Relaxed structures from a DFT study of a Mo vacancy near the interface of h-BN on monolayer MoS2

They can include metastable forms and reference structures, such as a clean host or a free molecule. Learned potentials proposed many of the starting structures, and made any amorphous part.

A periodic cell (B126Mo25N126S52, charge -3, net moment 1 μB), relaxed in r2SCAN+rVV10:
329
Lattice="11.4384 0 0 0 19.8119 0 0 0 16.3476" pbc="T T T"
S 9.813 0.685 1.52
S 6.728 1.463 1.523
S 3.65 2.259 1.531
S 0.566 2.959 1.524
S 8.917 3.715 1.526
S 5.849 4.535 1.53
S 11.115 5.956 1.535
S 8.096 6.79 1.515
S 5.057 7.614 1.532
S 2.04 8.413 1.533
S 7.263 9.882 1.497
S 4.201 10.669 1.518
S 1.104 11.403 1.518
S 9.436 12.158 1.497
S 6.374 12.92 1.527
S 3.271 13.682 1.524
S 0.171 14.434 1.53
S 8.531 15.199 1.519
S 5.445 15.957 1.524
S 2.355 16.713 1.524
S 10.712 17.468 1.523
S 7.627 18.233 1.524
S 4.539 19.005 1.525
S 1.459 19.75 1.524
S 2.746 5.351 1.553
S 10.612 8.824 2.057
Mo 8.054 0.19 3.08
Mo 4.97 0.968 3.08
Mo 1.894 1.706 3.08
Mo 10.244 2.446 3.08
Mo 7.159 3.227 3.08
Mo 4.083 4.043 3.08
Mo 0.972 4.734 3.08
Mo 9.356 5.484 3.08
Mo 6.344 6.308 3.08
Mo 3.295 7.149 3.08
Mo 8.456 8.568 3.08
Mo 5.511 9.406 3.08
Mo 2.456 10.187 3.08
Mo 10.776 10.996 3.08
Mo 7.701 11.646 3.08
Mo 4.621 12.431 3.08
Mo 1.515 13.178 3.08
Mo 9.839 13.932 3.08
Mo 6.782 14.701 3.08
Mo 3.69 15.455 3.08
Mo 0.599 16.21 3.08
Mo 8.955 16.968 3.08
Mo 5.868 17.733 3.08
Mo 2.784 18.487 3.08
Mo 11.14 19.239 3.08
S 10.612 8.824 4.103
S 9.813 0.685 4.639
S 6.728 1.463 4.636
S 3.65 2.259 4.629
S 0.566 2.959 4.635
S 8.917 3.715 4.633
S 5.849 4.535 4.629
S 2.746 5.351 4.606
S 11.115 5.956 4.625
S 8.096 6.79 4.644
S 5.057 7.614 4.628
S 2.04 8.412 4.626
S 4.201 10.669 4.642
S 1.104 11.403 4.642
S 6.374 12.92 4.633
S 3.271 13.682 4.636
S 0.171 14.434 4.629
S 8.53 15.199 4.641
S 5.445 15.957 4.636
S 2.355 16.713 4.635
S 10.712 17.468 4.637
S 7.627 18.233 4.636
S 4.539 19.005 4.634
S 1.459 19.75 4.636
S 7.263 9.882 4.663
S 9.436 12.158 4.663
B 0.082 1.263 7.933
N 1.444 1.733 7.946
N 10.431 2.206 7.939
B 1.716 3.151 7.947
B 5.802 4.566 7.94
N 4.712 5.508 7.949
N 5.529 9.753 7.947
B 5.801 11.167 7.938
B 3.35 11.638 7.949
N 4.712 12.113 7.948
B 0.082 14.469 7.944
N 11.248 19.658 7.945
B 4.984 0.319 8.028
N 8.795 0.318 7.984
B 2.533 0.791 7.972
N 6.345 0.79 8.026
N 3.895 1.261 7.997
B 9.069 1.735 7.954
B 6.618 2.206 7.975
B 4.167 2.678 7.958
N 7.979 2.677 7.966
N 5.529 3.148 7.96
N 3.078 3.621 7.954
B 10.704 3.624 7.955
N 0.627 4.094 7.975
B 8.254 4.094 7.958
N 9.615 4.565 7.985
B 3.349 5.039 7.952
N 7.164 5.036 7.96
B 0.899 5.51 7.994
N 2.261 5.981 7.997
B 9.89 5.98 8
B 7.438 6.452 7.966
N 11.249 6.452 8.039
B 4.984 6.924 7.95
N 8.799 6.922 8.009
B 2.533 7.396 7.991
N 6.348 7.394 7.965
B 0.085 7.864 8.012
N 3.895 7.867 7.979
N 1.443 8.338 8.032
B 9.07 8.336 7.987
B 6.619 8.809 7.957
N 10.432 8.809 7.979
B 4.166 9.28 7.953
N 7.981 9.28 7.985
B 1.717 9.751 7.988
N 3.077 10.225 7.972
B 10.705 10.224 7.979
N 0.627 10.696 7.993
B 8.253 10.695 7.964
N 9.614 11.167 7.98
N 7.164 11.64 7.954
B 0.899 12.11 7.957
N 2.261 12.584 7.96
B 9.886 12.582 7.955
B 7.435 13.055 7.962
N 11.248 13.054 7.954
B 4.985 13.527 7.971
N 8.797 13.527 7.968
B 2.534 13.998 7.964
N 6.346 14 7.992
N 3.896 14.471 7.998
N 1.445 14.942 7.965
B 9.069 14.942 7.972
B 6.618 15.414 8.022
N 10.431 15.414 7.958
B 4.168 15.885 8.029
N 7.979 15.887 8.019
B 1.717 16.357 7.979
N 3.079 16.828 8.031
B 10.703 16.829 7.959
N 0.627 17.3 7.968
B 8.251 17.301 8.017
N 9.613 17.773 7.985
B 3.351 18.244 8.03
B 0.9 18.715 7.961
N 2.262 19.186 7.996
B 9.885 19.188 7.963
B 7.434 19.659 8.02
N 5.529 16.358 8.065
B 5.801 17.772 8.066
N 7.162 18.244 8.059
N 4.712 18.715 8.069
N 4.984 0.318 11.254
B 8.797 0.318 11.254
N 2.533 0.789 11.254
B 6.346 0.79 11.254
N 0.082 1.261 11.254
B 3.895 1.261 11.254
B 1.444 1.733 11.254
N 9.069 1.733 11.254
N 6.618 2.204 11.254
B 10.431 2.205 11.254
N 4.167 2.676 11.254
B 7.98 2.677 11.253
N 1.716 3.147 11.254
B 5.529 3.148 11.253
B 3.078 3.62 11.253
N 10.703 3.619 11.253
B 0.627 4.092 11.253
N 8.252 4.091 11.253
N 5.801 4.563 11.253
B 9.614 4.563 11.253
N 3.35 5.034 11.253
B 7.163 5.035 11.253
N 0.899 5.506 11.253
B 4.712 5.506 11.253
B 2.26 5.978 11.253
N 9.886 5.978 11.253
N 7.435 6.449 11.253
B 11.248 6.449 11.253
N 4.984 6.921 11.253
B 8.797 6.921 11.253
N 2.533 7.393 11.253
B 6.346 7.392 11.253
N 0.082 7.865 11.254
B 3.894 7.864 11.253
B 1.444 8.336 11.254
N 9.069 8.336 11.254
N 6.618 8.808 11.253
B 10.431 8.807 11.254
N 4.167 9.28 11.254
B 7.98 9.279 11.254
N 1.716 9.752 11.254
B 5.529 9.751 11.254
B 3.078 10.223 11.254
N 10.703 10.223 11.254
B 0.627 10.694 11.254
N 8.252 10.695 11.254
N 5.801 11.166 11.254
B 9.614 11.166 11.254
N 3.35 11.638 11.254
B 7.163 11.637 11.254
N 0.899 12.11 11.254
B 4.712 12.109 11.254
B 2.261 12.581 11.254
N 9.887 12.582 11.254
N 7.436 13.053 11.254
B 11.248 13.053 11.254
N 4.984 13.525 11.254
B 8.797 13.525 11.254
N 2.533 13.997 11.254
B 6.346 13.996 11.254
N 0.082 14.469 11.254
B 3.895 14.468 11.254
B 1.444 14.94 11.254
N 9.07 14.94 11.254
N 6.619 15.412 11.254
B 10.431 15.412 11.254
N 4.167 15.884 11.254
B 7.98 15.884 11.254
N 1.716 16.355 11.254
B 5.529 16.355 11.254
B 3.078 16.827 11.254
N 10.704 16.827 11.254
B 0.627 17.299 11.254
N 8.253 17.299 11.254
N 5.802 17.771 11.254
B 9.614 17.771 11.254
N 3.35 18.242 11.254
B 7.163 18.243 11.254
N 0.899 18.714 11.254
B 4.712 18.715 11.254
B 2.261 19.186 11.254
N 9.887 19.186 11.254
N 7.436 19.658 11.254
B 11.248 19.658 11.254
N 5.529 16.357 14.442
B 5.8 17.771 14.442
N 7.161 18.243 14.448
N 4.711 18.714 14.438
B 4.983 0.318 14.479
N 8.795 0.318 14.524
B 2.533 0.79 14.535
N 6.344 0.789 14.481
N 3.894 1.26 14.51
B 6.617 2.205 14.532
B 4.166 2.677 14.549
N 7.979 2.676 14.541
N 5.528 3.147 14.546
N 0.627 4.093 14.532
B 8.253 4.093 14.549
N 9.614 4.564 14.521
N 7.164 5.035 14.547
B 0.899 5.509 14.513
N 2.26 5.98 14.509
B 9.889 5.979 14.507
B 7.437 6.451 14.54
N 11.249 6.451 14.468
N 8.799 6.922 14.498
B 2.532 7.395 14.516
N 6.347 7.394 14.542
B 0.084 7.864 14.495
N 3.894 7.866 14.528
N 1.443 8.338 14.475
B 9.069 8.335 14.52
N 10.431 8.808 14.528
N 7.981 9.28 14.522
B 1.716 9.75 14.519
N 3.077 10.224 14.536
B 10.704 10.224 14.528
N 0.626 10.695 14.514
B 8.252 10.694 14.543
N 9.614 11.166 14.528
N 2.26 12.583 14.547
B 7.435 13.054 14.546
B 4.984 13.526 14.536
N 8.796 13.527 14.539
B 2.534 13.997 14.543
N 6.346 13.999 14.515
N 3.895 14.47 14.509
N 1.444 14.941 14.543
B 9.068 14.941 14.536
B 6.617 15.413 14.485
N 10.43 15.413 14.549
B 4.167 15.884 14.478
N 7.979 15.886 14.488
B 1.717 16.356 14.528
N 3.078 16.828 14.476
B 10.702 16.828 14.548
N 0.627 17.299 14.54
B 8.25 17.3 14.49
N 9.612 17.772 14.522
B 3.35 18.243 14.477
B 0.899 18.715 14.546
N 2.261 19.185 14.511
B 9.885 19.187 14.544
B 7.433 19.659 14.487
B 0.081 1.263 14.574
N 1.444 1.733 14.561
B 9.068 1.734 14.553
N 10.43 2.205 14.568
B 1.715 3.151 14.56
N 3.077 3.62 14.553
B 10.704 3.623 14.552
B 5.801 4.565 14.567
B 3.349 5.038 14.554
N 4.711 5.508 14.558
B 4.984 6.923 14.557
B 6.618 8.808 14.55
B 4.166 9.279 14.554
N 5.529 9.752 14.56
B 5.801 11.166 14.569
B 3.349 11.637 14.558
N 7.163 11.639 14.553
B 0.899 12.109 14.55
N 4.712 12.112 14.559
B 9.886 12.581 14.552
N 11.247 13.054 14.553
B 0.082 14.469 14.563
N 11.247 19.658 14.563

A periodic cell (B126Mo25N126S52, charge -3, net moment 1 μB), relaxed in r2SCAN+rVV10:
329
Lattice="11.4384 0 0 0 19.8119 0 0 0 16.3476" pbc="T T T"
S 1.403 0.008 1.521
S 9.775 0.782 1.533
S 6.696 1.538 1.524
S 3.615 2.3 1.534
S 0.543 3.059 1.5
S 8.915 3.823 1.501
S 5.849 4.588 1.535
S 2.788 5.363 1.521
S 8.044 6.907 1.517
S 5.003 7.653 1.527
S 1.976 8.409 1.537
S 10.151 9.23 1.536
S 7.124 9.97 1.522
S 4.083 10.713 1.52
S 0.96 11.39 1.548
S 9.304 12.247 1.52
S 6.238 13.001 1.518
S 3.148 13.728 1.526
S 0.082 14.481 1.527
S 8.434 15.272 1.523
S 5.347 16.024 1.524
S 2.273 16.776 1.526
S 10.641 17.537 1.525
S 7.56 18.308 1.524
S 4.479 19.068 1.525
S 11.225 6.513 2.06
Mo 8.007 0.267 3.08
Mo 4.934 1.027 3.08
Mo 1.839 1.777 3.08
Mo 10.229 2.566 3.08
Mo 7.165 3.299 3.08
Mo 4.084 4.08 3.08
Mo 1.072 4.759 3.08
Mo 9.267 5.57 3.08
Mo 6.31 6.382 3.081
Mo 3.27 7.122 3.081
Mo 8.416 8.693 3.081
Mo 5.396 9.454 3.081
Mo 2.363 10.156 3.081
Mo 10.584 10.96 3.081
Mo 7.551 11.746 3.081
Mo 4.497 12.49 3.081
Mo 1.397 13.205 3.081
Mo 9.748 14.013 3.08
Mo 6.674 14.77 3.08
Mo 3.59 15.51 3.08
Mo 0.518 16.265 3.08
Mo 8.878 17.042 3.08
Mo 5.796 17.799 3.08
Mo 2.718 18.554 3.08
Mo 11.089 19.311 3.08
S 11.224 6.511 4.104
S 1.403 0.008 4.638
S 9.775 0.781 4.627
S 6.696 1.538 4.636
S 3.615 2.3 4.626
S 5.849 4.588 4.626
S 2.788 5.363 4.64
S 8.045 6.907 4.645
S 5.003 7.652 4.635
S 1.976 8.409 4.624
S 10.151 9.23 4.625
S 7.124 9.97 4.64
S 4.083 10.713 4.642
S 0.96 11.391 4.614
S 9.303 12.248 4.641
S 6.238 13.002 4.643
S 3.148 13.728 4.635
S 0.082 14.481 4.633
S 8.434 15.273 4.638
S 5.347 16.025 4.636
S 2.272 16.776 4.634
S 10.641 17.537 4.635
S 7.56 18.308 4.636
S 4.479 19.068 4.635
S 0.543 3.059 4.66
S 8.915 3.823 4.659
B 0.103 1.241 7.938
N 1.466 1.711 7.948
N 10.452 2.184 7.949
B 5.823 4.543 7.941
B 6.641 8.788 7.949
N 5.55 9.731 7.942
B 5.823 11.145 7.933
B 3.371 11.616 7.949
N 7.185 11.618 7.944
N 4.734 12.09 7.947
B 0.103 14.446 7.944
N 11.269 19.636 7.947
B 5.005 0.296 8.02
N 8.817 0.296 7.99
B 2.555 0.768 7.966
N 6.366 0.767 8.023
N 3.916 1.238 7.989
B 9.09 1.712 7.96
B 6.639 2.183 7.973
B 4.188 2.655 7.957
N 8.001 2.655 7.968
B 1.738 3.128 7.951
N 5.55 3.126 7.959
N 3.099 3.599 7.958
B 10.726 3.6 7.958
N 0.649 4.072 7.974
B 8.274 4.071 7.956
N 9.637 4.543 7.978
B 3.371 5.016 7.96
N 7.185 5.014 7.956
B 0.923 5.488 7.979
N 4.733 5.486 7.956
N 2.282 5.959 8
B 9.908 5.959 7.982
B 7.458 6.431 7.962
N 11.27 6.43 7.978
B 5.005 6.903 7.954
N 8.82 6.901 8.003
B 2.554 7.376 7.996
N 6.368 7.372 7.963
B 0.104 7.848 8.014
N 3.916 7.845 7.985
N 1.464 8.316 8.04
B 9.093 8.317 7.996
N 10.453 8.787 8.039
B 4.187 9.259 7.956
N 8.003 9.259 7.977
B 1.737 9.73 7.997
N 3.098 10.203 7.978
B 10.725 10.201 7.997
N 0.648 10.673 8.001
B 8.275 10.673 7.955
N 9.636 11.146 7.983
B 0.92 12.086 7.956
N 2.282 12.561 7.956
B 9.908 12.559 7.956
B 7.457 13.033 7.962
N 11.269 13.032 7.953
B 5.006 13.504 7.972
N 8.818 13.506 7.971
B 2.555 13.975 7.958
N 6.368 13.978 7.997
N 3.917 14.449 7.994
N 1.466 14.92 7.958
B 9.09 14.92 7.98
B 6.64 15.391 8.03
N 10.452 15.392 7.965
B 4.19 15.862 8.024
N 8.001 15.864 8.032
B 1.739 16.334 7.971
N 3.1 16.806 8.02
B 10.724 16.806 7.964
N 0.648 17.278 7.963
B 8.272 17.278 8.029
N 9.634 17.75 7.996
B 3.372 18.221 8.018
B 0.921 18.693 7.956
N 2.283 19.164 7.985
B 9.906 19.165 7.97
B 7.455 19.636 8.023
N 5.551 16.335 8.068
B 5.822 17.749 8.066
N 7.183 18.222 8.066
N 4.733 18.692 8.06
N 5.006 0.297 11.254
B 8.819 0.297 11.254
N 2.554 0.769 11.254
B 6.368 0.769 11.254
N 0.104 1.24 11.254
B 3.916 1.241 11.254
B 1.465 1.712 11.254
N 9.091 1.712 11.254
N 6.64 2.184 11.254
B 10.453 2.184 11.254
N 4.189 2.655 11.254
B 8.001 2.656 11.254
N 1.738 3.127 11.254
B 5.55 3.128 11.254
B 3.099 3.599 11.254
N 10.725 3.599 11.254
B 0.648 4.071 11.254
N 8.274 4.071 11.254
N 5.823 4.542 11.254
B 9.635 4.543 11.254
N 3.372 5.014 11.254
B 7.184 5.015 11.254
N 0.92 5.485 11.254
B 4.733 5.486 11.254
B 2.282 5.958 11.254
N 9.908 5.957 11.254
N 7.456 6.429 11.254
B 11.269 6.43 11.254
N 5.005 6.901 11.254
B 8.818 6.901 11.254
N 2.555 7.372 11.255
B 6.367 7.372 11.254
N 0.103 7.844 11.254
B 3.916 7.844 11.255
B 1.465 8.316 11.254
N 9.09 8.316 11.255
N 6.639 8.787 11.254
B 10.452 8.787 11.254
N 4.188 9.259 11.255
B 8.001 9.259 11.254
N 1.737 9.731 11.255
B 5.55 9.73 11.254
B 3.099 10.202 11.254
N 10.725 10.203 11.255
B 0.648 10.674 11.254
N 8.274 10.674 11.255
N 5.823 11.146 11.254
B 9.636 11.145 11.255
N 3.371 11.618 11.254
B 7.184 11.617 11.254
N 0.92 12.09 11.254
B 4.733 12.089 11.254
B 2.282 12.561 11.254
N 9.908 12.561 11.255
N 7.457 13.033 11.255
B 11.27 13.032 11.254
N 5.005 13.505 11.254
B 8.819 13.504 11.254
N 2.554 13.976 11.254
B 6.367 13.976 11.254
N 0.104 14.448 11.254
B 3.916 14.448 11.254
B 1.465 14.919 11.254
N 9.091 14.92 11.254
N 6.64 15.391 11.254
B 10.453 15.391 11.254
N 4.188 15.863 11.254
B 8.002 15.863 11.254
N 1.737 16.335 11.254
B 5.55 16.335 11.254
B 3.099 16.806 11.254
N 10.725 16.807 11.254
B 0.648 17.278 11.254
N 8.274 17.278 11.254
N 5.823 17.75 11.254
B 9.636 17.75 11.254
N 3.371 18.222 11.254
B 7.185 18.222 11.254
N 0.92 18.694 11.254
B 4.734 18.694 11.254
B 2.282 19.166 11.254
N 9.908 19.165 11.254
N 7.457 19.637 11.254
B 11.27 19.637 11.254
N 5.55 16.335 14.44
B 5.822 17.749 14.442
N 7.183 18.221 14.442
N 4.733 18.692 14.448
B 5.005 0.295 14.487
N 8.816 0.296 14.517
B 2.555 0.768 14.541
N 6.366 0.767 14.485
N 3.916 1.238 14.518
B 9.089 1.712 14.547
B 6.638 2.183 14.534
N 8 2.654 14.539
N 5.55 3.126 14.549
N 3.099 3.599 14.549
B 10.725 3.6 14.549
N 0.648 4.071 14.533
N 9.636 4.542 14.529
B 3.371 5.016 14.548
B 0.922 5.487 14.529
N 2.282 5.959 14.508
B 9.907 5.959 14.526
B 7.458 6.43 14.546
N 11.27 6.429 14.531
N 8.82 6.901 14.505
B 2.554 7.375 14.513
N 6.368 7.372 14.546
B 0.104 7.847 14.495
N 3.915 7.844 14.524
N 1.464 8.316 14.469
B 9.093 8.317 14.512
N 10.453 8.787 14.469
N 8.002 9.258 14.531
B 1.736 9.729 14.512
N 3.098 10.202 14.531
B 10.724 10.2 14.512
N 0.647 10.673 14.507
N 9.635 11.145 14.526
B 7.457 13.032 14.547
B 5.006 13.504 14.537
N 8.818 13.505 14.538
N 6.368 13.978 14.511
N 3.917 14.448 14.514
N 1.466 14.919 14.55
B 9.089 14.919 14.528
B 6.639 15.391 14.478
N 10.451 15.392 14.544
B 4.189 15.862 14.484
N 8.001 15.864 14.476
B 1.738 16.334 14.537
N 3.1 16.806 14.488
B 10.723 16.806 14.543
N 0.648 17.277 14.544
B 8.272 17.278 14.479
N 9.633 17.75 14.512
B 3.372 18.22 14.489
N 2.283 19.163 14.523
B 9.906 19.165 14.537
B 7.455 19.636 14.484
B 0.103 1.24 14.569
N 1.465 1.711 14.558
N 10.452 2.183 14.558
B 4.188 2.655 14.55
B 1.738 3.128 14.556
B 8.274 4.071 14.552
B 5.822 4.543 14.567
N 7.185 5.014 14.551
N 4.733 5.486 14.552
B 5.005 6.902 14.554
B 6.641 8.787 14.559
B 4.187 9.259 14.553
N 5.55 9.73 14.568
B 8.275 10.672 14.553
B 5.823 11.145 14.576
B 3.371 11.616 14.559
N 7.185 11.618 14.565
B 0.92 12.086 14.552
N 4.733 12.09 14.561
N 2.282 12.561 14.553
B 9.907 12.559 14.553
N 11.269 13.032 14.556
B 2.555 13.974 14.55
B 0.103 14.446 14.565
B 0.92 18.692 14.551
N 11.268 19.636 14.56

A periodic cell (B126Mo25N126S52, charge -2), relaxed in r2SCAN+rVV10:
329
Lattice="11.4384 0 0 0 19.8119 0 0 0 16.3476" pbc="T T T"
S 9.87 0.651 1.519
S 6.781 1.426 1.522
S 3.703 2.231 1.529
S 0.618 2.917 1.525
S 8.956 3.672 1.524
S 5.887 4.497 1.528
S 11.15 5.895 1.534
S 8.133 6.743 1.507
S 5.113 7.582 1.532
S 2.121 8.399 1.532
S 7.337 9.834 1.507
S 4.275 10.646 1.517
S 1.18 11.39 1.508
S 9.521 12.115 1.508
S 6.454 12.884 1.528
S 3.348 13.655 1.524
S 0.244 14.41 1.528
S 8.606 15.165 1.518
S 5.52 15.924 1.524
S 2.427 16.683 1.523
S 10.779 17.439 1.522
S 7.693 18.199 1.522
S 4.604 18.972 1.524
S 1.522 19.718 1.523
S 2.777 5.334 1.559
S 10.689 8.772 2.058
Mo 8.113 0.158 3.079
Mo 5.025 0.937 3.079
Mo 1.954 1.675 3.079
Mo 10.294 2.412 3.079
Mo 7.201 3.19 3.079
Mo 4.123 4.017 3.08
Mo 0.983 4.704 3.08
Mo 9.384 5.444 3.08
Mo 6.385 6.267 3.08
Mo 3.341 7.156 3.08
Mo 8.529 8.493 3.08
Mo 5.575 9.369 3.08
Mo 2.52 10.179 3.08
Mo 10.884 10.948 3.08
Mo 7.78 11.601 3.08
Mo 4.698 12.402 3.08
Mo 1.588 13.155 3.08
Mo 9.919 13.899 3.08
Mo 6.859 14.666 3.08
Mo 3.763 15.426 3.08
Mo 0.67 16.183 3.08
Mo 9.024 16.936 3.079
Mo 5.936 17.702 3.079
Mo 2.85 18.457 3.079
Mo 11.202 19.209 3.079
S 10.688 8.773 4.104
S 9.87 0.651 4.64
S 6.781 1.426 4.637
S 3.703 2.231 4.63
S 0.618 2.916 4.634
S 8.956 3.671 4.636
S 5.887 4.497 4.631
S 2.777 5.334 4.601
S 11.15 5.894 4.625
S 5.113 7.582 4.628
S 2.121 8.398 4.628
S 4.275 10.646 4.643
S 6.454 12.884 4.632
S 3.348 13.655 4.636
S 0.243 14.41 4.631
S 8.606 15.165 4.641
S 5.52 15.925 4.636
S 2.426 16.683 4.636
S 10.779 17.44 4.637
S 7.693 18.199 4.636
S 4.604 18.972 4.635
S 1.522 19.718 4.636
S 8.133 6.743 4.653
S 7.337 9.834 4.653
S 1.18 11.39 4.652
S 9.521 12.115 4.652
B 0.063 1.273 7.934
N 1.426 1.743 7.948
N 10.412 2.216 7.934
B 1.697 3.16 7.949
B 5.783 4.574 7.947
B 5.783 11.177 7.943
N 4.694 12.122 7.947
N 11.229 19.668 7.944
B 4.965 0.328 8.031
N 8.777 0.328 7.974
B 2.515 0.8 7.98
N 6.326 0.799 8.023
N 3.876 1.271 8.002
B 9.05 1.744 7.95
B 6.599 2.215 7.977
B 4.148 2.687 7.964
N 7.96 2.687 7.964
N 5.51 3.158 7.963
N 3.059 3.631 7.954
B 10.685 3.633 7.953
N 0.609 4.103 7.969
B 8.235 4.103 7.962
N 9.596 4.574 7.984
B 3.331 5.048 7.954
N 7.145 5.046 7.966
B 0.881 5.519 7.991
N 4.693 5.518 7.95
N 2.242 5.99 7.992
B 9.87 5.989 8.004
B 7.418 6.461 7.978
N 11.23 6.462 8.032
B 4.965 6.933 7.955
N 8.78 6.932 8.015
B 2.514 7.405 7.987
N 6.329 7.404 7.971
B 0.066 7.874 8.01
N 3.876 7.876 7.973
N 1.425 8.348 8.021
B 9.05 8.346 7.996
B 6.6 8.819 7.967
N 10.413 8.819 7.981
B 4.148 9.29 7.953
N 7.962 9.29 7.995
B 1.698 9.761 7.986
N 5.511 9.762 7.95
N 3.059 10.235 7.966
B 10.685 10.235 7.984
N 0.608 10.706 7.992
B 8.234 10.705 7.974
N 9.595 11.177 7.986
B 3.331 11.649 7.95
N 7.145 11.649 7.957
B 0.88 12.12 7.963
N 2.242 12.593 7.961
B 9.867 12.592 7.96
B 7.416 13.065 7.961
N 11.229 13.064 7.957
B 4.966 13.537 7.971
N 8.778 13.537 7.964
B 2.515 14.008 7.97
N 6.327 14.01 7.985
B 0.064 14.479 7.95
N 3.877 14.481 7.999
N 1.426 14.952 7.972
B 9.05 14.952 7.967
B 6.599 15.424 8.015
N 10.412 15.424 7.956
B 4.149 15.895 8.032
N 7.96 15.896 8.006
B 1.699 16.367 7.989
N 3.06 16.838 8.038
B 10.684 16.839 7.96
N 0.609 17.31 7.973
B 8.232 17.311 8.007
N 9.594 17.782 7.976
B 3.332 18.253 8.038
N 7.143 18.254 8.048
B 0.881 18.725 7.968
N 2.243 19.196 8.005
B 9.867 19.197 7.958
B 7.415 19.669 8.014
N 5.51 16.367 8.059
B 5.782 17.782 8.062
N 4.693 18.725 8.07
N 4.965 0.329 11.252
B 8.777 0.329 11.252
N 2.513 0.8 11.252
B 6.326 0.801 11.252
N 0.062 1.272 11.252
B 3.875 1.272 11.252
B 1.424 1.744 11.252
N 9.05 1.744 11.252
N 6.599 2.215 11.252
B 10.412 2.216 11.252
N 4.148 2.687 11.252
B 7.96 2.687 11.252
N 1.697 3.158 11.253
B 5.509 3.159 11.252
B 3.058 3.631 11.253
N 10.684 3.63 11.253
B 0.607 4.102 11.253
N 8.233 4.102 11.253
N 5.782 4.574 11.253
B 9.594 4.574 11.253
N 3.33 5.045 11.253
B 7.143 5.046 11.253
N 0.879 5.517 11.254
B 4.692 5.517 11.253
B 2.241 5.989 11.254
N 9.867 5.989 11.254
N 7.415 6.46 11.253
B 11.228 6.46 11.254
N 4.964 6.932 11.254
B 8.777 6.932 11.254
N 2.514 7.404 11.254
B 6.326 7.404 11.254
N 0.062 7.876 11.255
B 3.875 7.875 11.254
B 1.424 8.347 11.255
N 9.05 8.347 11.254
N 6.598 8.819 11.254
B 10.412 8.818 11.255
N 4.147 9.291 11.254
B 7.96 9.29 11.254
N 1.697 9.763 11.255
B 5.509 9.762 11.254
B 3.058 10.234 11.255
N 10.684 10.234 11.255
B 0.607 10.705 11.255
N 8.233 10.706 11.255
N 5.782 11.178 11.254
B 9.594 11.177 11.255
N 3.331 11.649 11.254
B 7.143 11.649 11.254
N 0.88 12.121 11.255
B 4.692 12.121 11.254
B 2.241 12.592 11.254
N 9.867 12.593 11.255
N 7.416 13.064 11.254
B 11.229 13.064 11.254
N 4.965 13.536 11.254
B 8.778 13.536 11.254
N 2.514 14.008 11.254
B 6.326 14.008 11.254
N 0.062 14.479 11.254
B 3.875 14.479 11.254
B 1.424 14.951 11.253
N 9.05 14.951 11.254
N 6.599 15.423 11.253
B 10.412 15.423 11.253
N 4.148 15.895 11.253
B 7.961 15.895 11.253
N 1.696 16.366 11.253
B 5.51 16.366 11.253
B 3.058 16.838 11.253
N 10.684 16.838 11.253
B 0.607 17.31 11.252
N 8.233 17.31 11.253
N 5.782 17.782 11.252
B 9.595 17.782 11.252
N 3.33 18.253 11.252
B 7.144 18.253 11.252
N 0.879 18.725 11.252
B 4.692 18.725 11.252
B 2.241 19.197 11.252
N 9.867 19.197 11.252
N 7.416 19.669 11.252
B 11.229 19.669 11.252
N 5.51 16.367 14.448
B 5.782 17.782 14.444
N 4.692 18.724 14.436
B 4.964 0.328 14.474
N 8.776 0.328 14.531
B 2.514 0.799 14.525
N 6.326 0.799 14.483
N 3.876 1.27 14.504
B 6.599 2.215 14.529
B 4.147 2.687 14.542
N 7.96 2.686 14.541
N 5.509 3.157 14.542
N 0.608 4.103 14.537
B 8.235 4.103 14.544
N 9.596 4.574 14.523
N 7.145 5.045 14.541
B 0.88 5.519 14.516
N 2.241 5.99 14.517
B 9.87 5.989 14.503
B 7.418 6.46 14.53
N 11.23 6.461 14.476
N 8.78 6.932 14.493
B 2.514 7.405 14.522
N 6.328 7.403 14.537
B 0.065 7.874 14.499
N 3.876 7.876 14.536
N 1.424 8.348 14.488
B 9.05 8.345 14.513
B 6.6 8.818 14.542
N 10.413 8.819 14.53
N 7.962 9.29 14.514
B 1.697 9.761 14.524
N 3.058 10.234 14.544
B 10.685 10.234 14.526
N 0.607 10.705 14.519
B 8.233 10.704 14.536
N 9.595 11.177 14.525
B 0.88 12.12 14.547
N 2.242 12.593 14.548
B 9.867 12.592 14.549
B 7.416 13.064 14.547
B 4.965 13.536 14.537
N 8.778 13.537 14.544
B 2.515 14.008 14.538
N 6.327 14.009 14.523
N 3.877 14.481 14.509
N 1.426 14.951 14.536
B 9.049 14.952 14.541
B 6.599 15.424 14.492
B 4.149 15.895 14.475
N 7.96 15.896 14.5
B 1.698 16.366 14.518
N 3.059 16.838 14.469
B 10.684 16.838 14.547
N 0.608 17.309 14.533
B 8.232 17.311 14.499
N 9.594 17.782 14.53
B 3.332 18.253 14.468
N 7.143 18.253 14.458
B 0.881 18.725 14.537
N 2.242 19.195 14.501
B 9.866 19.197 14.547
B 7.415 19.668 14.492
B 0.063 1.272 14.571
N 1.425 1.742 14.557
B 9.05 1.744 14.555
N 10.412 2.215 14.57
B 1.697 3.16 14.557
N 3.059 3.63 14.552
B 10.685 3.632 14.552
B 5.782 4.574 14.559
B 3.33 5.047 14.553
N 4.693 5.517 14.557
B 4.965 6.933 14.554
B 4.147 9.29 14.556
N 5.51 9.762 14.559
B 5.782 11.177 14.566
B 3.331 11.648 14.56
N 7.144 11.649 14.552
N 4.693 12.122 14.562
N 11.229 13.064 14.552
B 0.063 14.479 14.558
N 10.412 15.423 14.551
N 11.229 19.668 14.561
